Relaxed crystal structures

Mg(IO3)2 (P21), relaxed in HSE06:
{"group": "P2_1", "cell": {"a": 5.504, "b": 5.369, "c": 10.852, "beta": 120.17}, "sites": [["Mg", "2a", 0.0159, 0.088, 0.7461], ["I", "2a", 0.7007, 0.0107, 0.9362], ["I", "2a", 0.6228, -0.0202, 0.3979], ["O", "2a", 0.3644, 0.8646, 0.8757], ["O", "2a", 0.9165, 0.8054, 0.0821], ["O", "2a", 0.7811, 0.8755, 0.8088], ["O", "2a", 0.3446, 0.7996, 0.3961], ["O", "2a", 0.91, 0.8778, 0.5658], ["O", "2a", 0.6842, 0.7947, 0.2776]]}

MgO2 (P63/mmc), relaxed in HSE06:
{"group": "P6_3/mmc", "cell": {"a": 3.146, "c": 6.938}, "sites": [["Mg", "2a", 0, 0, 0], ["O", "4f", "1/3", "2/3", 0.1458]]}

MgSe2O5 (Pbcn), relaxed in HSE06:
{"group": "Pbcn", "cell": {"a": 6.827, "b": 10.428, "c": 6.059}, "sites": [["Mg", "4c", 0, 0.0614, 0.25], ["Se", "8d", 0.3661, 0.1542, 0.534], ["O", "8d", 0.1584, 0.0678, 0.5494], ["O", "8d", 0.1917, 0.2105, 0.1616], ["O", "4c", 0.5, 0.0705, 0.75]]}
